Relaxed point defects in CuGaO2 (R-3m)

Each is one defect in a periodic cell, named by the atoms that it adds and removes. Nearby atoms may have rearranged, and its site needn't be the most stable one. Unless it was free, the lattice is the bulk crystal's, which may come from another functional.

Cu in place of one Ga atom (Cu21Ga19O40, charge -2), loosely relaxed in r2SCAN:
80
Lattice="0 10.2744 0 7.4149 4.281 -5.7162 -7.4149 4.281 -5.7162" pbc="T T T"
Cu 0.007 8.669 -11.42
O -0.001 8.559 -9.573
O -1.476 11.125 -9.58
O 1.474 11.124 -9.587
O 0.001 13.695 -9.58
O -1.482 16.264 -9.573
O 1.481 16.264 -9.586
Ga -1.481 7.705 -8.573
Ga 1.485 7.703 -8.579
Ga -2.971 10.278 -8.568
Ga 0.002 10.271 -8.569
Ga 2.974 10.277 -8.578
Ga -1.484 12.842 -8.571
Ga 1.488 12.84 -8.581
Ga -2.97 15.405 -8.572
Ga 0.002 15.41 -8.581
Ga 2.975 15.403 -8.582
O 0.005 6.848 -7.578
O 2.956 6.844 -7.571
O -2.952 6.852 -7.567
O -4.435 9.405 -7.572
O -1.477 9.418 -7.564
O 1.486 9.418 -7.577
O 4.431 9.396 -7.574
O -2.943 11.987 -7.568
O 0.002 11.987 -7.571
O 2.94 11.988 -7.575
O -4.424 14.564 -7.553
O -1.471 14.557 -7.563
O 1.48 14.557 -7.57
O 4.428 14.563 -7.553
Cu -4.442 4.283 -5.714
Cu -1.475 4.285 -5.709
Cu 1.48 4.285 -5.715
Cu 4.444 4.284 -5.711
Cu -0.003 6.741 -5.731
Cu -5.937 6.84 -5.725
Cu -2.969 6.844 -5.721
Cu 2.974 6.842 -5.723
Cu 5.939 6.839 -5.719
Cu -4.445 9.416 -5.72
Cu -1.53 9.443 -5.713
Cu 4.445 9.424 -5.717
Cu 7.412 9.408 -5.713
Cu 1.584 9.481 -5.731
Cu 5.833 11.918 -5.703
Cu -5.881 11.955 -5.721
Cu -2.966 11.985 -5.715
Cu 0.007 11.995 -5.722
Cu 2.974 11.977 -5.717
O -4.459 4.275 -3.868
O -1.497 4.261 -3.861
O 1.5 4.264 -3.865
O 4.463 4.282 -3.864
O -0.005 6.686 -3.919
O -2.988 6.837 -3.882
O 2.99 6.837 -3.881
O -4.468 9.414 -3.867
O 4.478 9.413 -3.859
O -1.598 9.482 -3.895
O 1.617 9.5 -3.917
O -2.977 11.996 -3.863
O 0 12.007 -3.883
O 2.987 12.005 -3.86
Ga -2.964 3.42 -2.858
Ga 0.002 3.422 -2.859
Ga 2.968 3.425 -2.859
Ga -1.467 6.012 -2.858
Ga 1.464 6.015 -2.867
Ga -2.932 8.555 -2.852
Cu 0.002 8.559 -2.858
Ga 2.935 8.564 -2.865
Ga -1.461 11.105 -2.851
Ga 1.47 11.108 -2.861
O -1.497 2.581 -1.852
O 1.501 2.584 -1.857
O 0.004 5.112 -1.836
O -1.614 7.619 -1.801
O 1.601 7.637 -1.823
O 0.008 10.433 -1.799

Cu in place of one Ga atom (Cu21Ga19O40, charge -1, atomic moments summing to 1 μB), relaxed in r2SCAN:
80
Lattice="0 10.2744 0 7.4149 4.281 -5.7162 -7.4149 4.281 -5.7162" pbc="T T T"
Cu 0.001 13.689 -11.431
O -0.004 8.561 -9.577
O -1.481 11.126 -9.578
O 1.474 11.124 -9.588
O 0.004 13.695 -9.581
O -1.48 16.269 -9.572
O 1.487 16.261 -9.599
Ga -1.481 7.708 -8.566
Ga 1.485 7.699 -8.584
Ga -2.972 10.28 -8.568
Ga -0.002 10.271 -8.567
Ga 2.969 10.27 -8.579
Ga -1.485 12.843 -8.571
Ga 1.488 12.838 -8.58
Ga -2.965 15.411 -8.57
Ga 0.005 15.41 -8.583
Ga 2.976 15.402 -8.582
O 0.007 6.846 -7.574
O 2.96 6.84 -7.575
O -2.958 6.856 -7.562
O -4.451 9.423 -7.569
O -1.483 9.421 -7.55
O 1.484 9.413 -7.578
O 4.432 9.394 -7.571
O -2.966 11.992 -7.569
O 0 11.987 -7.569
O 2.943 11.98 -7.568
O -4.427 14.564 -7.559
O -1.471 14.558 -7.562
O 1.485 14.555 -7.573
O 4.443 14.557 -7.557
Cu -7.408 4.34 -5.71
Cu -1.474 4.282 -5.712
Cu 4.449 4.284 -5.71
Cu -5.938 6.844 -5.723
Cu -2.968 6.847 -5.716
Cu -0.003 6.786 -5.725
Cu 2.97 6.842 -5.724
Cu 5.934 6.844 -5.715
Cu -4.443 9.42 -5.717
Cu -1.492 9.42 -5.692
Cu 4.449 9.417 -5.719
Cu 1.547 9.457 -5.733
Cu 5.87 11.943 -5.7
Cu -5.919 11.98 -5.742
Cu -2.969 11.981 -5.718
Cu 0.002 11.993 -5.72
Cu 2.97 11.983 -5.715
Cu -4.443 14.553 -5.718
Cu 1.485 14.556 -5.72
O -4.453 4.27 -3.872
O -1.492 4.265 -3.864
O 1.493 4.271 -3.87
O 4.458 4.286 -3.86
O -0.016 6.741 -3.901
O -2.985 6.837 -3.875
O 2.976 6.844 -3.877
O -4.446 9.408 -3.865
O -1.502 9.422 -3.851
O 4.476 9.42 -3.866
O 1.597 9.494 -3.916
O -2.961 11.977 -3.866
O 0 12.001 -3.878
O 2.987 12.007 -3.863
Ga -2.963 3.415 -2.86
Ga 0.002 3.422 -2.859
Ga 2.967 3.43 -2.858
Ga -1.479 6 -2.851
Ga 1.461 6.008 -2.877
Cu 0.002 8.559 -2.859
Ga 2.947 8.574 -2.881
Ga 1.483 11.12 -2.866
Ga -2.943 8.546 -2.837
Ga -1.458 11.112 -2.842
O 1.496 2.58 -1.854
O 1.506 7.697 -1.866
O -1.489 2.574 -1.848
O 0.004 5.119 -1.841
O -1.594 7.625 -1.801
O 0.02 10.379 -1.817

Ga in place of one O atom (Cu20Ga21O39, charge +1), loosely relaxed in r2SCAN:
80
Lattice="0 10.2744 0 7.4149 4.281 -5.7162 -7.4149 4.281 -5.7162" pbc="T T T"
Cu -0.001 13.703 -11.424
Cu -0.033 9.16 -10.251
O 0.001 13.707 -9.578
O -1.508 16.248 -9.587
O 1.506 16.251 -9.588
O -1.496 11.162 -9.545
O 1.493 11.163 -9.542
Ga -1.461 7.748 -8.611
Ga 1.457 7.75 -8.616
Ga -2.984 10.293 -8.572
Ga 2.987 10.293 -8.574
Ga -1.492 12.881 -8.561
Ga 1.496 12.881 -8.564
Ga 0.001 15.423 -8.585
Ga -2.967 15.433 -8.533
Ga 2.969 15.433 -8.534
Ga 0.005 10.339 -8.296
O -2.944 6.881 -7.563
O 0 6.87 -7.603
O 2.945 6.881 -7.566
O 4.461 9.424 -7.552
O -4.455 9.428 -7.549
O -1.537 9.442 -7.517
O 1.543 9.44 -7.517
O -2.969 12.003 -7.547
O 2.972 12.002 -7.549
O 0.003 12.065 -7.511
O -4.461 14.561 -7.548
O -1.476 14.578 -7.547
O 1.48 14.578 -7.547
O 4.466 14.561 -7.549
Cu -0.005 6.789 -5.761
Cu -4.456 4.303 -5.703
Cu -1.459 4.284 -5.697
Cu 1.46 4.28 -5.696
Cu 4.484 4.306 -5.703
Cu -5.97 6.826 -5.669
Cu 5.95 6.84 -5.674
Cu -2.925 6.874 -5.715
Cu 2.947 6.868 -5.718
Cu -1.626 9.404 -5.705
Cu 1.627 9.415 -5.705
Cu 4.44 9.433 -5.701
Cu -4.431 9.452 -5.701
Cu -5.784 11.818 -5.729
Cu 5.75 11.8 -5.728
Cu -2.97 11.992 -5.698
Cu 2.971 11.988 -5.699
Cu 0.001 12.097 -5.671
O -4.436 4.303 -3.863
O 4.432 4.304 -3.863
O -0.001 6.805 -3.911
O -2.96 6.853 -3.866
O 2.962 6.854 -3.869
O -4.444 9.442 -3.851
O -1.531 9.408 -3.889
O 1.534 9.411 -3.89
O 4.449 9.44 -3.85
O -1.482 4.263 -3.847
O 1.482 4.263 -3.843
O -2.967 11.994 -3.848
O 0.002 12.002 -3.842
O 2.966 11.997 -3.848
Ga 0.004 8.534 -3.073
Ga -1.485 5.974 -2.868
Ga 1.487 5.975 -2.87
Ga -1.489 11.134 -2.873
Ga 1.492 11.134 -2.868
Ga -2.966 3.424 -2.831
Ga 0 3.419 -2.819
Ga 2.967 3.424 -2.826
Ga -2.976 8.564 -2.846
Ga 2.98 8.566 -2.846
O 0.001 10.204 -1.992
O -1.472 7.695 -1.878
O 1.476 7.694 -1.88
O -1.48 2.552 -1.81
O 1.48 2.551 -1.805
O 0.002 5.144 -1.838
Ga -0.027 9.25 -0.347

Ga in place of one O atom (Cu20Ga21O39, charge +3), loosely relaxed in r2SCAN:
80
Lattice="0 10.2744 0 7.4149 4.281 -5.7162 -7.4149 4.281 -5.7162" pbc="T T T"
Cu 0 13.685 -11.411
O 1.463 11.126 -9.559
O 0.001 13.701 -9.565
O 1.522 16.242 -9.562
O -1.483 16.28 -9.569
O -1.491 11.167 -9.537
Ga -2.967 10.273 -8.559
Ga 2.966 10.272 -8.567
Ga 0.007 15.396 -8.566
Ga -1.589 7.636 -8.466
Ga 1.599 7.637 -8.455
Ga -0.002 10.428 -8.469
Ga -1.498 12.885 -8.523
Ga 1.499 12.873 -8.546
Ga -2.993 15.39 -8.545
Ga 3.006 15.372 -8.521
O 0.008 6.909 -7.626
O -1.402 9.381 -7.635
O 1.413 9.383 -7.62
O -3.017 6.818 -7.52
O 3.025 6.816 -7.514
O -4.425 9.397 -7.547
O 4.428 9.408 -7.547
O -2.963 11.981 -7.536
O 2.96 11.973 -7.549
O 0.007 12.062 -7.505
O -4.463 14.529 -7.537
O 4.496 14.53 -7.544
O -1.484 14.592 -7.543
O 1.491 14.578 -7.54
Cu 6.97 5.514 -6.021
Cu -1.466 4.292 -5.692
Cu 1.462 4.276 -5.694
Cu 4.523 4.281 -5.695
Cu -2.973 6.835 -5.679
Cu 2.974 6.836 -5.674
Cu -5.871 6.897 -5.687
Cu 0.004 6.872 -5.737
Cu -4.421 9.403 -5.7
Cu -1.403 9.366 -5.747
Cu 1.431 9.39 -5.732
Cu 4.377 9.473 -5.701
Cu -5.763 11.78 -5.709
Cu 5.892 11.948 -5.705
Cu -2.963 11.98 -5.695
Cu 0.007 12.021 -5.661
Cu 2.948 11.961 -5.702
Cu -4.446 14.517 -5.694
Cu 5.633 7.27 -5.649
Ga -7.12 13.734 -5.5
O 0.002 6.817 -3.877
O -4.435 9.406 -3.85
O -1.476 9.386 -3.888
O 1.48 9.395 -3.869
O 4.438 9.425 -3.853
O 2.967 11.975 -3.854
O -4.471 4.256 -3.844
O -1.481 4.262 -3.843
O 1.481 4.26 -3.848
O 4.488 4.262 -3.847
O -2.967 6.829 -3.843
O 2.97 6.833 -3.84
O -2.968 11.977 -3.848
O -0.005 11.963 -3.815
Ga -2.938 3.413 -2.853
Ga 2.941 3.411 -2.854
Ga 1.484 5.966 -2.852
Ga 0.003 8.519 -2.904
Ga -1.494 11.092 -2.914
Ga 1.494 11.104 -2.856
Ga 0.003 3.416 -2.828
Ga -1.477 5.973 -2.84
Ga -2.954 8.536 -2.842
Ga 2.962 8.545 -2.843
O 1.48 2.544 -1.813
O -1.476 2.565 -1.788
O 0.004 5.126 -1.823
O -1.469 7.69 -1.831
O 1.489 7.672 -1.832
O 0.025 10.219 -1.8

Ga in place of one O atom (Cu20Ga21O39, charge -1), loosely relaxed in r2SCAN:
80
Lattice="0 10.2744 0 7.4149 4.281 -5.7162 -7.4149 4.281 -5.7162" pbc="T T T"
Cu 0.01 13.665 -11.395
Ga 0.032 18.103 -10.698
O -1.647 11.21 -9.611
O 1.644 11.214 -9.608
O 0.001 13.654 -9.553
O -1.531 16.119 -9.499
O 1.532 16.115 -9.493
Ga -0.001 10.169 -9.051
Ga -1.415 7.65 -8.5
Ga 1.422 7.64 -8.468
Ga -2.958 10.247 -8.54
Ga 2.958 10.244 -8.542
Ga -1.49 12.796 -8.528
Ga 1.491 12.794 -8.523
Ga 0 15.323 -8.528
Ga -2.989 15.358 -8.494
Ga 2.991 15.352 -8.493
O -1.446 9.404 -7.621
O 1.451 9.4 -7.614
O -0.001 11.89 -7.646
O -4.503 14.535 -7.554
O 4.504 14.533 -7.552
O -2.961 6.826 -7.529
O 2.97 6.82 -7.526
O -4.439 9.391 -7.533
O 4.442 9.382 -7.539
O -3.003 11.964 -7.526
O 3.008 11.957 -7.524
O -1.494 14.479 -7.507
O 1.497 14.474 -7.501
O -0.002 6.694 -7.433
Cu -1.435 9.405 -5.768
Cu 1.427 9.417 -5.765
Cu -0.014 11.925 -5.802
Cu -2.935 6.834 -5.682
Cu 2.957 6.819 -5.681
Cu -5.626 7.038 -5.745
Cu 5.634 7.044 -5.748
Cu -4.425 9.43 -5.678
Cu 4.426 9.417 -5.682
Cu -5.909 11.911 -5.661
Cu 3.044 11.944 -5.693
Cu -3.024 11.951 -5.695
Cu 5.892 11.953 -5.656
Cu -4.656 14.526 -5.693
Cu -1.464 14.517 -5.674
Cu 1.472 14.519 -5.67
Cu 4.614 14.536 -5.693
Cu -0.007 6.723 -5.616
O 0.001 12.031 -3.95
O -1.491 9.367 -3.909
O 1.489 9.37 -3.909
O -2.985 11.965 -3.855
O 2.984 11.97 -3.853
O -4.481 4.241 -3.844
O 4.471 4.245 -3.847
O -1.491 4.281 -3.838
O 1.494 4.28 -3.834
O -2.945 6.806 -3.837
O -0.005 6.828 -3.792
O 2.945 6.808 -3.838
O -4.419 9.392 -3.826
O 4.419 9.396 -3.83
Ga -2.991 3.405 -2.87
Ga 0.001 3.418 -2.865
Ga 2.995 3.408 -2.86
Ga 2.95 8.532 -2.85
Ga -1.479 11.112 -2.95
Ga 1.478 11.113 -2.948
Ga -1.486 5.975 -2.806
Ga 1.484 5.976 -2.813
Ga -2.948 8.529 -2.849
Ga 0 8.568 -2.82
O -0.003 10.341 -1.999
O -1.492 2.562 -1.876
O 1.494 2.563 -1.872
O 0.001 5.105 -1.809
O -1.484 7.687 -1.816
O 1.489 7.683 -1.823
Cu 0.004 1.229 -0.251

Ga in place of one O atom (Cu20Ga21O39, charge -3), loosely relaxed in r2SCAN:
80
Lattice="0 10.2744 0 7.4149 4.281 -5.7162 -7.4149 4.281 -5.7162" pbc="T T T"
Cu -0.005 13.697 -11.384
Ga -0.023 7.958 -10.56
O -1.631 11.196 -9.591
O 1.64 11.21 -9.59
O 0.001 13.637 -9.539
O -1.561 16.021 -9.482
O 1.546 16.042 -9.489
Ga 0.011 10.113 -9.05
Ga -1.476 7.648 -8.61
Ga 1.476 7.668 -8.618
Ga -2.975 10.222 -8.543
Ga 2.985 10.228 -8.544
Ga -1.485 12.777 -8.51
Ga 1.49 12.784 -8.508
Ga -2.997 15.332 -8.451
Ga -0.001 15.331 -8.523
Ga 2.992 15.345 -8.465
O -1.474 9.375 -7.618
O 1.487 9.392 -7.61
O 0.004 11.889 -7.623
O 4.51 14.535 -7.559
O -0.003 6.735 -7.496
O -2.976 6.817 -7.53
O 2.98 6.824 -7.536
O -4.483 9.41 -7.504
O 4.492 9.407 -7.507
O -3.011 11.938 -7.516
O 3.021 11.947 -7.516
O -1.485 14.449 -7.476
O -4.514 14.525 -7.549
O 1.491 14.456 -7.477
Cu -1.465 9.375 -5.78
Cu 1.46 9.394 -5.776
Cu 0.004 11.934 -5.789
Cu -0.012 6.76 -5.673
Cu -2.928 6.88 -5.687
Cu 2.948 6.865 -5.692
Cu -5.621 7.023 -5.734
Cu 5.63 7.031 -5.736
Cu -4.457 9.43 -5.658
Cu 4.488 9.446 -5.654
Cu -3.031 11.906 -5.69
Cu 3.062 11.916 -5.686
Cu -6.005 11.977 -5.659
Cu 5.943 11.972 -5.654
Cu -5.185 14.522 -5.673
Cu -1.395 14.507 -5.658
Cu 1.415 14.509 -5.658
Cu 5.119 14.523 -5.679
O -1.498 9.359 -3.929
O 1.501 9.356 -3.928
O -2.976 11.965 -3.858
O 0.004 12.042 -3.949
O 2.977 11.96 -3.852
O -4.327 4.287 -3.845
O -1.453 4.298 -3.831
O 1.46 4.292 -3.829
O 4.328 4.278 -3.835
O -2.932 6.83 -3.839
O -0.001 6.829 -3.833
O 2.936 6.824 -3.843
O -4.425 9.376 -3.81
O 4.424 9.366 -3.803
Ga -1.488 11.106 -2.964
Ga 1.491 11.101 -2.962
Ga -2.968 3.419 -2.867
Ga 0.002 3.426 -2.85
Ga 2.972 3.412 -2.858
Ga 0 8.565 -2.852
Ga -1.476 5.99 -2.813
Ga 1.481 5.986 -2.82
Ga -2.948 8.54 -2.831
Ga 2.951 8.532 -2.828
O 0 10.329 -2.062
O -1.481 2.569 -1.88
O 1.488 2.569 -1.874
O 0.003 5.126 -1.801
O -1.465 7.692 -1.838
O 1.465 7.69 -1.839
Cu 0.002 1.235 -0.34

Ga in place of one O atom (Cu20Ga21O39, charge +2, atomic moments summing to 0.8 μB), loosely relaxed in r2SCAN:
80
Lattice="0 10.2744 0 7.4149 4.281 -5.7162 -7.4149 4.281 -5.7162" pbc="T T T"
Cu -0.99 9.17 -10.394
O -1.53 11.135 -9.581
O 1.477 11.121 -9.568
O 0.001 13.694 -9.579
O -1.466 16.285 -9.575
O 1.504 16.263 -9.568
Ga 2.983 10.276 -8.584
Ga 1.495 12.852 -8.572
Ga -2.961 15.414 -8.597
Ga 0.012 15.404 -8.579
Ga 2.996 15.386 -8.561
Ga 1.586 7.646 -8.486
Ga -1.52 7.676 -8.483
Ga -3.013 10.3 -8.505
Ga 0.018 10.331 -8.47
Ga -1.486 12.875 -8.547
O 0.028 6.895 -7.598
O 1.466 9.373 -7.598
O 4.444 9.407 -7.563
O 2.963 11.973 -7.565
O -4.429 14.56 -7.583
O -1.476 14.586 -7.56
O 1.488 14.563 -7.56
O -2.979 6.844 -7.547
O 3.021 6.82 -7.534
O -4.465 9.408 -7.541
O -1.491 9.428 -7.547
O -2.961 12.009 -7.543
O -0.004 12.013 -7.548
O 4.456 14.533 -7.547
Ga -6.76 14.137 -5.829
Cu -4.344 4.291 -5.723
Cu -1.486 4.302 -5.711
Cu -5.958 6.811 -5.703
Cu -2.95 6.834 -5.699
Cu 2.992 6.831 -5.69
Cu 0.011 6.86 -5.732
Cu 5.865 7.029 -5.723
Cu -7.41 9.411 -5.711
Cu -4.462 9.414 -5.698
Cu -1.485 9.426 -5.697
Cu 1.492 9.381 -5.739
Cu 4.447 9.405 -5.718
Cu -5.876 11.871 -5.718
Cu -2.934 11.991 -5.695
Cu -0.02 12.001 -5.699
Cu 2.959 11.994 -5.723
Cu 5.963 12.015 -5.71
Cu 1.487 14.546 -5.71
Cu 4.283 14.514 -5.713
O -4.446 4.264 -3.857
O -1.478 4.278 -3.866
O 1.486 4.265 -3.86
O 4.423 4.313 -3.857
O -2.956 6.84 -3.858
O -0.005 6.829 -3.884
O -4.441 9.408 -3.858
O -1.487 9.415 -3.856
O 1.503 9.402 -3.896
O 4.463 9.419 -3.871
O -2.953 11.976 -3.85
O -0.006 11.981 -3.859
O 2.98 12.001 -3.877
O 2.963 6.843 -3.85
Ga -2.93 3.413 -2.855
Ga 0.005 3.416 -2.853
Ga 1.471 5.978 -2.873
Ga 0.005 8.536 -2.918
Ga 2.971 8.562 -2.871
Ga 1.496 11.127 -2.918
Ga 2.939 3.413 -2.822
Ga -1.477 5.983 -2.84
Ga -2.953 8.545 -2.844
Ga -1.472 11.117 -2.831
O 1.493 7.684 -1.86
O 0.047 10.238 -1.886
O 1.478 2.537 -1.836
O -1.468 2.567 -1.838
O 0.004 5.127 -1.841
O -1.46 7.702 -1.84

Ga in place of one O atom (Cu20Ga21O39, charge -2, atomic moments summing to 0.8 μB), loosely relaxed in r2SCAN:
80
Lattice="0 10.2744 0 7.4149 4.281 -5.7162 -7.4149 4.281 -5.7162" pbc="T T T"
Cu 0.001 13.673 -11.389
Ga -0.039 18.161 -10.639
O -1.642 11.202 -9.604
O 1.651 11.22 -9.601
O 0.002 13.643 -9.545
O -1.545 16.061 -9.49
O 1.531 16.092 -9.494
Ga 0.009 10.146 -9.077
Ga -1.431 7.647 -8.545
Ga 1.425 7.657 -8.541
Ga -2.961 10.237 -8.538
Ga 2.968 10.243 -8.539
Ga -1.487 12.785 -8.52
Ga 1.491 12.791 -8.515
Ga -2.99 15.342 -8.481
Ga -0.003 15.323 -8.526
Ga 2.988 15.354 -8.486
O -1.454 9.392 -7.621
O 1.462 9.402 -7.616
O 0.002 11.889 -7.638
O -4.509 14.529 -7.56
O 4.507 14.534 -7.559
O -0.003 6.708 -7.455
O -2.962 6.82 -7.533
O 2.963 6.825 -7.534
O -4.455 9.397 -7.522
O 4.459 9.392 -7.528
O -3.007 11.953 -7.523
O 3.014 11.957 -7.521
O -1.491 14.462 -7.49
O 1.494 14.471 -7.493
Cu -1.439 9.403 -5.774
Cu 1.431 9.417 -5.773
Cu -0.002 11.918 -5.798
Cu 1.456 4.244 -5.665
Cu -4.753 4.261 -5.69
Cu -2.932 6.84 -5.686
Cu 2.956 6.828 -5.688
Cu 5.647 7.031 -5.744
Cu -5.607 7.056 -5.741
Cu -4.436 9.438 -5.67
Cu 4.457 9.431 -5.671
Cu -3.034 11.942 -5.692
Cu 3.059 11.939 -5.688
Cu 5.905 11.948 -5.656
Cu -5.962 11.96 -5.659
Cu -1.445 14.514 -5.664
Cu 4.725 14.518 -5.687
Cu -0.01 6.731 -5.636
O -1.488 9.368 -3.915
O 1.488 9.365 -3.918
O -2.982 11.967 -3.853
O 0.002 12.031 -3.949
O -4.426 4.259 -3.839
O -1.48 4.287 -3.832
O 1.481 4.282 -3.83
O 4.41 4.256 -3.836
O -2.938 6.815 -3.84
O -0.002 6.828 -3.807
O 2.94 6.81 -3.842
O -4.42 9.392 -3.819
O 4.419 9.378 -3.819
O 2.98 11.963 -3.849
Ga 1.48 11.108 -2.952
Ga -2.987 3.41 -2.862
Ga -0.001 3.42 -2.861
Ga 2.985 3.406 -2.856
Ga -1.48 11.111 -2.948
Ga -1.482 5.982 -2.807
Ga 1.482 5.98 -2.813
Ga -2.946 8.533 -2.848
Ga 2.947 8.526 -2.849
Ga 0 8.567 -2.826
O 0.002 10.339 -2.01
O -1.488 2.562 -1.879
O 1.49 2.564 -1.871
O 0.002 5.111 -1.806
O -1.48 7.687 -1.828
O 1.479 7.687 -1.828
Cu 0.053 1.232 -0.273

Ga in place of one Cu atom (Cu19Ga21O40, charge +2), loosely relaxed in r2SCAN:
80
Lattice="0 10.2744 0 7.4149 4.281 -5.7162 -7.4149 4.281 -5.7162" pbc="T T T"
O -0.002 8.577 -9.673
O -1.472 11.119 -9.589
O 1.47 11.118 -9.588
O 0 13.687 -9.59
O -1.489 16.263 -9.593
O 1.49 16.259 -9.594
Ga -1.499 7.69 -8.58
Ga 1.499 7.689 -8.587
Ga -2.971 10.267 -8.566
Ga 2.972 10.266 -8.569
Ga -1.482 12.85 -8.565
Ga 1.484 12.85 -8.566
Ga -2.964 15.404 -8.574
Ga 0.001 15.411 -8.59
Ga 2.965 15.403 -8.57
Ga 0.001 10.287 -8.495
O -2.974 6.846 -7.569
O 2.976 6.847 -7.568
O 0.002 6.874 -7.601
O -4.448 9.397 -7.569
O -1.475 9.401 -7.569
O 1.479 9.397 -7.572
O 4.448 9.398 -7.567
O -2.956 11.975 -7.569
O 0.002 11.995 -7.552
O 2.959 11.974 -7.57
O -4.46 14.55 -7.564
O 4.464 14.55 -7.562
O -1.48 14.56 -7.569
O 1.482 14.559 -7.567
Ga 7.383 4.897 -5.718
Cu -5.906 6.862 -5.711
Cu -2.947 6.857 -5.72
Cu -0.005 6.862 -5.738
Cu 2.951 6.865 -5.72
Cu 5.899 6.88 -5.712
Cu -4.438 9.406 -5.718
Cu -1.459 9.398 -5.708
Cu 1.474 9.374 -5.709
Cu 4.423 9.401 -5.718
Cu -5.891 11.904 -5.719
Cu 5.895 11.925 -5.719
Cu -2.947 11.965 -5.722
Cu -0.005 11.995 -5.7
Cu 2.963 11.97 -5.724
Cu -1.461 14.543 -5.72
Cu 1.457 14.534 -5.72
Cu -4.451 14.559 -5.726
Cu 4.47 14.555 -5.724
O -4.461 4.281 -3.886
O -1.485 4.258 -3.869
O 1.485 4.257 -3.87
O 4.464 4.283 -3.885
O -2.97 6.837 -3.874
O -0.002 6.829 -3.881
O 2.971 6.839 -3.873
O -4.442 9.406 -3.868
O 4.44 9.404 -3.869
O -2.97 11.98 -3.873
O 2.97 11.982 -3.875
O -1.459 9.405 -3.846
O 1.458 9.403 -3.848
O 0 11.965 -3.844
Ga -2.972 3.418 -2.877
Ga 0.001 3.422 -2.865
Ga 2.973 3.418 -2.874
Ga -1.482 5.976 -2.868
Ga 1.483 5.977 -2.872
Ga -2.964 8.545 -2.856
Ga 2.965 8.545 -2.85
Ga -1.5 11.119 -2.897
Ga 1.503 11.12 -2.894
Ga 0.001 8.518 -2.841
O 1.483 2.549 -1.834
O -1.481 2.553 -1.835
O 0.002 5.121 -1.849
O -1.485 7.686 -1.845
O 1.487 7.682 -1.845
O 0.005 10.279 -1.759
Cu 0.005 5.161 -0.004

Ga in place of one Cu atom (Cu19Ga21O40, charge +1, atomic moments summing to 0.9 μB), relaxed in r2SCAN:
80
Lattice="0 10.2744 0 7.4149 4.281 -5.7162 -7.4149 4.281 -5.7162" pbc="T T T"
O -0.001 8.544 -9.616
O -1.486 11.128 -9.568
O 1.484 11.128 -9.569
O -0.001 13.685 -9.587
O -1.487 16.256 -9.591
O 1.487 16.254 -9.59
Ga -1.489 7.69 -8.576
Ga 1.49 7.689 -8.579
Ga -2.97 10.267 -8.563
Ga 2.97 10.266 -8.565
Ga -1.485 12.842 -8.564
Ga 1.485 12.842 -8.563
Ga -2.965 15.402 -8.576
Ga 0 15.404 -8.586
Ga 2.966 15.402 -8.572
Ga 0.001 10.278 -8.519
O -2.97 6.844 -7.57
O 0.001 6.849 -7.58
O 2.972 6.844 -7.569
O -4.449 9.402 -7.567
O -1.479 9.403 -7.564
O 1.482 9.401 -7.565
O 4.45 9.402 -7.568
O -2.967 11.98 -7.563
O 0.001 11.989 -7.554
O 2.971 11.979 -7.564
O -4.456 14.551 -7.569
O -1.482 14.553 -7.57
O 1.483 14.553 -7.569
O 4.46 14.55 -7.567
Cu -4.449 4.289 -5.725
Cu 4.454 4.289 -5.723
Cu -2.958 6.85 -5.72
Cu -0.002 6.845 -5.725
Cu -5.889 6.87 -5.715
Cu 2.963 6.854 -5.72
Cu 5.889 6.877 -5.714
Cu -4.443 9.405 -5.717
Cu -1.472 9.394 -5.711
Cu 1.479 9.385 -5.711
Cu 4.442 9.399 -5.718
Cu -5.893 11.909 -5.717
Cu 5.894 11.917 -5.718
Cu -2.97 11.974 -5.72
Cu -0.002 11.991 -5.708
Cu 2.973 11.974 -5.721
Cu 1.467 14.546 -5.723
Cu -1.47 14.55 -5.723
O -4.459 4.279 -3.879
O -1.484 4.271 -3.876
O 1.484 4.27 -3.876
O 4.46 4.279 -3.878
O -2.97 6.838 -3.872
O -0.001 6.837 -3.87
O 2.97 6.838 -3.871
O -4.446 9.406 -3.866
O -1.474 9.401 -3.859
O 1.473 9.4 -3.859
O 4.444 9.405 -3.868
O -2.972 11.977 -3.875
O -0.001 11.972 -3.859
O 2.971 11.977 -3.876
Ga -2.971 3.42 -2.878
Ga 0 3.422 -2.869
Ga 2.972 3.42 -2.878
Ga -1.484 5.98 -2.866
Ga 1.484 5.98 -2.867
Ga -2.963 8.548 -2.856
Ga 2.964 8.548 -2.854
Ga -1.493 11.118 -2.891
Ga 1.493 11.119 -2.891
Ga 0.001 8.535 -2.842
O -1.492 2.566 -1.861
O 1.494 2.565 -1.861
O 0.001 5.123 -1.85
O -1.486 7.685 -1.845
O 1.488 7.684 -1.845
O 0.001 10.255 -1.817
Ga 0.001 0.641 -0.003
Cu 0.002 5.147 -0.002
